Relaxed crystal structures

LaTa2VO9 (Pna21), relaxed in r2SCAN:
{"group": "Pna2_1", "cell": {"a": 6.546, "b": 11.999, "c": 7.715}, "sites": [["La", "4a", 0.0356, 0.5101, 0.25], ["V", "4a", -0.0087, -0.003, 0.0405], ["Ta", "4a", 0.2417, 0.2827, -0.0034], ["Ta", "4a", 0.2418, 0.2832, 0.4938], ["O", "4a", 0.2101, 0.3159, 0.2461], ["O", "4a", 0.2786, 0.7872, 0.246], ["O", "4a", 0.4312, 0.5218, 0.2442], ["O", "4a", 0.0405, 0.1518, 0.0292], ["O", "4a", 0.0405, 0.1521, 0.4682], ["O", "4a", 0.0668, 0.6584, 0.0024], ["O", "4a", 0.0668, 0.6587, 0.4877], ["O", "4a", 0.2391, 0.46, 0.5277], ["O", "4a", 0.2386, 0.4596, 0.9664]]}

La4Ta11VO36 (P1), relaxed in r2SCAN:
{"group": "P1", "cell": {"a": 6.577, "b": 7.692, "c": 12.396, "alpha": 89.87, "beta": 89.35, "gamma": 89.85}, "sites": [["La", "1a", 0.046, 0.25, 0.52], ["La", "1a", 0.4555, 0.7581, 0.0147], ["La", "1a", 0.9503, 0.7533, 0.4758], ["La", "1a", 0.5424, 0.2517, 0.9793], ["V", "1a", 0.9956, 0.0373, 0.9981], ["Ta", "1a", 0.498, 0.0058, 0.4989], ["Ta", "1a", 0.0039, 0.5336, 0.0009], ["Ta", "1a", 0.4983, 0.506, 0.4977], ["Ta", "1a", 0.2266, 0.0039, 0.2772], ["Ta", "1a", 0.2664, 0.9973, 0.7858], ["Ta", "1a", 0.7766, 0.502, 0.7155], ["Ta", "1a", 0.7172, 0.4995, 0.2133], ["Ta", "1a", 0.7719, 0.9972, 0.7199], ["Ta", "1a", 0.7289, 0.0031, 0.2099], ["Ta", "1a", 0.2172, 0.499, 0.2805], ["Ta", "1a", 0.2758, 0.5, 0.7827], ["O", "1a", 0.1928, 0.2512, 0.315], ["O", "1a", 0.2982, 0.7496, 0.8172], ["O", "1a", 0.8031, 0.7504, 0.682], ["O", "1a", 0.6942, 0.2518, 0.1779], ["O", "1a", 0.2944, 0.2495, 0.7936], ["O", "1a", 0.2122, 0.7534, 0.2891], ["O", "1a", 0.7043, 0.752, 0.2001], ["O", "1a", 0.7816, 0.2482, 0.7073], ["O", "1a", 0.4334, 0.2523, 0.5179], ["O", "1a", 0.07, 0.76, 0.0217], ["O", "1a", 0.563, 0.7516, 0.4777], ["O", "1a", 0.9389, 0.2482, 0.9787], ["O", "1a", 0.0332, 0.0391, 0.1474], ["O", "1a", 0.4675, 0.9701, 0.6567], ["O", "1a", 0.9677, 0.5315, 0.8429], ["O", "1a", 0.5257, 0.4672, 0.3405], ["O", "1a", 0.9657, 0.9739, 0.8485], ["O", "1a", 0.5294, 0.031, 0.3388], ["O", "1a", 0.0245, 0.4663, 0.1543], ["O", "1a", 0.468, 0.5342, 0.6553], ["O", "1a", 0.0802, 0.0155, 0.6662], ["O", "1a", 0.4189, 0.9928, 0.1565], ["O", "1a", 0.9089, 0.5233, 0.3323], ["O", "1a", 0.584, 0.4872, 0.835], ["O", "1a", 0.9168, 0.9851, 0.3285], ["O", "1a", 0.5772, 0.0065, 0.8398], ["O", "1a", 0.0844, 0.4787, 0.6638], ["O", "1a", 0.4095, 0.5165, 0.1609], ["O", "1a", 0.2143, 0.5305, 0.4542], ["O", "1a", 0.2795, 0.472, 0.9552], ["O", "1a", 0.7809, 0.0292, 0.5412], ["O", "1a", 0.7353, 0.9746, 0.0371], ["O", "1a", 0.7804, 0.4717, 0.542], ["O", "1a", 0.7159, 0.5279, 0.0399], ["O", "1a", 0.2167, 0.9731, 0.4542], ["O", "1a", 0.2636, 0.0333, 0.9581]]}

LaTa2VO9 (P21), relaxed in r2SCAN:
{"group": "P2_1", "cell": {"a": 5.393, "b": 7.695, "c": 7.933, "beta": 92.24}, "sites": [["La", "2a", 0.0324, 0.25, 0.4328], ["V", "2a", 0.0133, 0.043, -0.0045], ["Ta", "2a", 0.5266, 0.9908, 0.2915], ["Ta", "2a", 0.524, 0.5046, 0.2936], ["O", "2a", 0.8471, 0.0528, 0.2009], ["O", "2a", 0.8489, 0.4532, 0.2029], ["O", "2a", 0.2963, 0.959, 0.1164], ["O", "2a", 0.2963, 0.5442, 0.1175], ["O", "2a", 0.7317, 0.032, 0.5298], ["O", "2a", 0.7302, 0.4683, 0.5314], ["O", "2a", 0.0919, 0.2419, 0.9826], ["O", "2a", 0.4551, 0.2504, 0.3053], ["O", "2a", 0.3686, 0.2497, 0.6734]]}

La6NpTa17O54 (P-1), relaxed in r2SCAN:
{"group": "P-1", "cell": {"a": 10.11, "b": 7.63, "c": 13.465, "alpha": 90.15, "beta": 92.68, "gamma": 90.07}, "sites": [["La", "2i", 0.7156, 0.2499, 0.1599], ["La", "2i", 0.0554, 0.2503, 0.4888], ["La", "2i", 0.3887, 0.2508, 0.8216], ["Np", "1a", 0, 0, 0], ["Ta", "1c", 0, 0.5, 0], ["Ta", "2i", 0.3291, -0.0141, 0.3312], ["Ta", "2i", 0.335, 0.4859, 0.3332], ["Ta", "2i", 0.9717, 0.9921, 0.2792], ["Ta", "2i", 0.3106, 0.9948, 0.607], ["Ta", "2i", 0.6392, 0.9938, 0.9416], ["Ta", "2i", 0.9735, 0.5066, 0.2758], ["Ta", "2i", 0.3081, 0.5074, 0.6072], ["Ta", "2i", 0.6413, 0.5059, 0.9424], ["O", "2i", 0.1389, 0.0485, 0.352], ["O", "2i", 0.4745, 0.0513, 0.6831], ["O", "2i", 0.7932, 0.0633, 0.0239], ["O", "2i", 0.1391, 0.4482, 0.3484], ["O", "2i", 0.4733, 0.4526, 0.683], ["O", "2i", 0.8078, 0.4476, 0.0151], ["O", "2i", 0.0256, 0.9353, 0.1556], ["O", "2i", 0.3558, 0.9566, 0.4775], ["O", "2i", 0.6907, 0.9572, 0.8131], ["O", "2i", 0.0169, 0.546, 0.1452], ["O", "2i", 0.3534, 0.5434, 0.4776], ["O", "2i", 0.6872, 0.5451, 0.8132], ["O", "2i", 0.8869, 0.034, 0.4232], ["O", "2i", 0.225, 0.0353, 0.7515], ["O", "2i", 0.5534, 0.0336, 0.0884], ["O", "2i", 0.8886, 0.4639, 0.4207], ["O", "2i", 0.2237, 0.4667, 0.7528], ["O", "2i", 0.5562, 0.4654, 0.0868], ["O", "2i", 0.0425, 0.2543, 0.0274], ["O", "2i", 0.3669, 0.2475, 0.3539], ["O", "2i", 0.7024, 0.2529, 0.6897], ["O", "2i", 0.9403, 0.2485, 0.254], ["O", "2i", 0.2762, 0.251, 0.5863], ["O", "2i", 0.6053, 0.2514, 0.9188], ["O", "2i", 0.6775, 0.2489, 0.3455], ["O", "2i", 0.0149, 0.2528, 0.6723], ["O", "2i", 0.3448, 0.2495, 0.0096]]}
